Relaxed structures from a DFT study of CH2CCH adsorbed on Al/Rh-terminated RhAl(110)

They can include metastable forms and reference structures, such as a clean host or a free molecule. Learned potentials proposed many of the starting structures, and made any amorphous part.

A slab (Al32C3H3Rh32), relaxed in rev-vdW-DF2 with the first 32 atoms held:
70
Lattice="10.3569 0 0 -3.4523 9.7646 0 0 0 22.5" pbc="T T F"
Rh 0.863 1.221 6
Al 3.452 1.221 6
Rh 6.042 1.221 6
Al 8.631 1.221 6
Al 0 3.662 6
Rh 2.589 3.662 6
Al 5.178 3.662 6
Rh 7.768 3.662 6
Rh -0.863 6.103 6
Al 1.726 6.103 6
Rh 4.315 6.103 6
Al 6.905 6.103 6
Al -1.726 8.544 6
Rh 0.863 8.544 6
Al 3.452 8.544 6
Rh 6.042 8.544 6
Al 0 0 8.114
Rh 2.589 0 8.114
Al 5.178 0 8.114
Rh 7.768 0 8.114
Rh -0.863 2.441 8.114
Al 1.726 2.441 8.114
Rh 4.315 2.441 8.114
Al 6.905 2.441 8.114
Al -1.726 4.882 8.114
Rh 0.863 4.882 8.114
Al 3.452 4.882 8.114
Rh 6.042 4.882 8.114
Rh -2.589 7.324 8.114
Al 0 7.324 8.114
Rh 2.589 7.324 8.114
Al 5.179 7.324 8.114
Rh 0.862 1.228 10.184
Al 3.462 1.231 10.242
Rh 6.067 1.203 10.211
Al 5.172 3.649 10.242
Al 0.003 3.673 10.24
Rh 2.59 3.661 10.187
Rh 7.764 3.664 10.187
Rh -0.901 6.13 10.221
Al 1.716 6.096 10.24
Rh 4.308 6.102 10.184
Al 6.894 6.091 10.246
Rh 0.86 8.546 10.187
Rh 6.068 8.525 10.209
Al -1.718 8.558 10.246
Al 8.63 1.222 10.251
Al 3.451 8.545 10.251
Rh 2.601 0.024 12.239
Rh -0.864 2.474 12.243
Rh 0.856 4.887 12.247
Rh 6.023 4.863 12.239
Rh 2.557 7.313 12.243
Rh 7.761 0.005 12.307
Rh 4.317 2.439 12.256
Al 0.014 0.094 12.362
Al -1.718 4.878 12.432
Al 0.007 7.317 12.432
Al 5.095 7.279 12.362
Rh 7.75 7.336 12.359
Al 5.176 0.01 12.457
Al 6.894 2.44 12.457
Al 1.74 2.471 12.467
Al 3.429 4.859 12.467
C 6.601 8.148 13.866
C 5.476 8.944 13.893
C 7.603 7.437 14.562
H 5.096 9.214 14.887
H 7.35 6.483 15.03
H -1.936 7.991 15.029

A slab (Al32C3H3Rh32), relaxed in rev-vdW-DF2 with the first 32 atoms held:
70
Lattice="10.3569 0 0 -3.4523 9.7646 0 0 0 22.5" pbc="T T F"
Rh 0.863 1.221 6
Al 3.452 1.221 6
Rh 6.042 1.221 6
Al 8.631 1.221 6
Al 0 3.662 6
Rh 2.589 3.662 6
Al 5.178 3.662 6
Rh 7.768 3.662 6
Rh -0.863 6.103 6
Al 1.726 6.103 6
Rh 4.315 6.103 6
Al 6.905 6.103 6
Al -1.726 8.544 6
Rh 0.863 8.544 6
Al 3.452 8.544 6
Rh 6.042 8.544 6
Al 0 0 8.114
Rh 2.589 0 8.114
Al 5.178 0 8.114
Rh 7.768 0 8.114
Rh -0.863 2.441 8.114
Al 1.726 2.441 8.114
Rh 4.315 2.441 8.114
Al 6.905 2.441 8.114
Al -1.726 4.882 8.114
Rh 0.863 4.882 8.114
Al 3.452 4.882 8.114
Rh 6.042 4.882 8.114
Rh -2.589 7.324 8.114
Al 0 7.324 8.114
Rh 2.589 7.324 8.114
Al 5.179 7.324 8.114
Rh 0.859 1.237 10.237
Al 3.466 1.211 10.239
Rh 6.062 1.209 10.175
Al -0.002 3.663 10.238
Rh 2.573 3.661 10.237
Al 5.182 3.667 10.224
Rh 7.776 3.653 10.199
Rh -0.853 6.098 10.199
Rh 4.303 6.11 10.178
Al 6.893 6.111 10.236
Al -1.73 8.539 10.224
Rh 0.881 8.529 10.175
Al 3.457 8.541 10.248
Rh 6.03 8.553 10.178
Al 8.638 1.223 10.257
Al 1.726 6.096 10.257
Rh 4.402 2.43 12.221
Rh 6.017 4.885 12.234
Rh 7.757 7.346 12.234
Rh -0.824 9.687 12.221
Rh 7.779 0.01 12.262
Rh -0.802 2.514 12.338
Rh 0.816 4.801 12.337
Rh 2.584 7.309 12.262
Al 0.007 0.003 12.41
Al 6.943 2.462 12.438
Al 3.452 4.874 12.411
Al 8.521 4.96 12.411
Al -0.007 7.279 12.438
Al 5.185 7.319 12.432
Al 1.746 9.75 12.393
Al 1.922 2.304 12.542
C 0.519 3.287 13.926
C -0.585 4.079 13.901
C 1.55 2.56 14.605
H -1.087 4.435 14.812
H 1.247 1.642 15.12
H 2.308 3.153 15.127

A slab (Al32C3H3Rh32), relaxed in rev-vdW-DF2 with the first 32 atoms held:
70
Lattice="10.3569 0 0 -3.4523 9.7646 0 0 0 22.5" pbc="T T F"
Rh 0.863 1.221 6
Al 3.452 1.221 6
Rh 6.042 1.221 6
Al 8.631 1.221 6
Al 0 3.662 6
Rh 2.589 3.662 6
Al 5.178 3.662 6
Rh 7.768 3.662 6
Rh -0.863 6.103 6
Al 1.726 6.103 6
Rh 4.315 6.103 6
Al 6.905 6.103 6
Al -1.726 8.544 6
Rh 0.863 8.544 6
Al 3.452 8.544 6
Rh 6.042 8.544 6
Al 0 0 8.114
Rh 2.589 0 8.114
Al 5.178 0 8.114
Rh 7.768 0 8.114
Rh -0.863 2.441 8.114
Al 1.726 2.441 8.114
Rh 4.315 2.441 8.114
Al 6.905 2.441 8.114
Al -1.726 4.882 8.114
Rh 0.863 4.882 8.114
Al 3.452 4.882 8.114
Rh 6.042 4.882 8.114
Rh -2.589 7.324 8.114
Al 0 7.324 8.114
Rh 2.589 7.324 8.114
Al 5.179 7.324 8.114
Rh 0.857 1.225 10.178
Al 3.454 1.223 10.237
Rh 6.043 1.222 10.188
Rh 2.567 3.695 10.214
Al 5.181 3.661 10.24
Rh 7.772 3.657 10.182
Rh -0.838 6.075 10.214
Rh 4.296 6.105 10.196
Al 6.9 6.101 10.235
Al -1.727 8.544 10.241
Rh 0.882 8.54 10.194
Rh 6.036 8.55 10.181
Al 8.626 1.219 10.253
Al -0.006 3.652 10.252
Al 1.723 6.105 10.271
Al 3.456 8.554 10.253
Rh 2.574 0.018 12.243
Rh 4.296 2.452 12.24
Rh 6.035 4.893 12.236
Rh 7.741 7.329 12.242
Rh 9.483 2.446 12.254
Rh 2.509 7.344 12.321
Rh 4.307 9.763 12.265
Al 10.348 0.002 12.432
Al 1.728 2.429 12.359
Al 6.883 2.448 12.433
Rh 0.782 4.907 12.435
Al 8.57 4.889 12.438
Al 5.166 7.324 12.394
Al -0.074 7.379 12.399
Al 5.162 0.025 12.461
Al 3.51 4.877 12.48
C 1.909 5.372 14.207
C 2.778 6.371 14.158
C 0.962 4.454 14.636
H 1.262 3.425 14.86
H 3.372 6.692 15.021
H 0.094 4.811 15.197

A slab (Al32C3H3Rh32), relaxed in rev-vdW-DF2 with the first 32 atoms held:
70
Lattice="10.3569 0 0 -3.4523 9.7646 0 0 0 22.5" pbc="T T F"
Rh 0.863 1.221 6
Al 3.452 1.221 6
Rh 6.042 1.221 6
Al 8.631 1.221 6
Al 0 3.662 6
Rh 2.589 3.662 6
Al 5.178 3.662 6
Rh 7.768 3.662 6
Rh -0.863 6.103 6
Al 1.726 6.103 6
Rh 4.315 6.103 6
Al 6.905 6.103 6
Al -1.726 8.544 6
Rh 0.863 8.544 6
Al 3.452 8.544 6
Rh 6.042 8.544 6
Al 0 0 8.114
Rh 2.589 0 8.114
Al 5.178 0 8.114
Rh 7.768 0 8.114
Rh -0.863 2.441 8.114
Al 1.726 2.441 8.114
Rh 4.315 2.441 8.114
Al 6.905 2.441 8.114
Al -1.726 4.882 8.114
Rh 0.863 4.882 8.114
Al 3.452 4.882 8.114
Rh 6.042 4.882 8.114
Rh -2.589 7.324 8.114
Al 0 7.324 8.114
Rh 2.589 7.324 8.114
Al 5.179 7.324 8.114
Rh 0.878 1.206 10.17
Al 3.449 1.212 10.245
Al 8.64 1.217 10.239
Rh 6.026 1.262 10.232
Rh 2.597 3.649 10.189
Al -0.002 3.664 10.222
Rh 7.748 3.667 10.223
Rh -0.88 6.112 10.178
Al 1.708 6.114 10.238
Rh 4.327 6.103 10.2
Rh 6.045 8.536 10.185
Rh 0.856 8.557 10.183
Al 3.445 8.554 10.232
Al 5.18 3.67 10.275
Al 6.891 6.099 10.261
Al -1.732 8.537 10.255
Rh -0.789 2.435 12.22
Rh 0.823 4.888 12.236
Rh 2.558 7.365 12.243
Rh 4.324 9.737 12.235
Rh 2.582 0.002 12.256
Rh 7.746 7.293 12.266
Al 5.188 0.031 12.424
Al 1.722 2.461 12.428
Rh 4.267 2.472 12.385
Rh 5.877 4.891 12.392
Al 8.6 4.862 12.388
Al 3.33 4.978 12.351
Al -0.012 7.325 12.433
Al 6.904 9.753 12.417
Al 7.063 2.361 12.504
Al 5.149 7.329 12.465
C 5.274 3.5 13.997
C 6.641 3.596 14.043
C 4.127 2.962 14.59
H 3.235 3.566 14.771
H 7.168 3.931 14.942
H 4.263 2.129 15.286
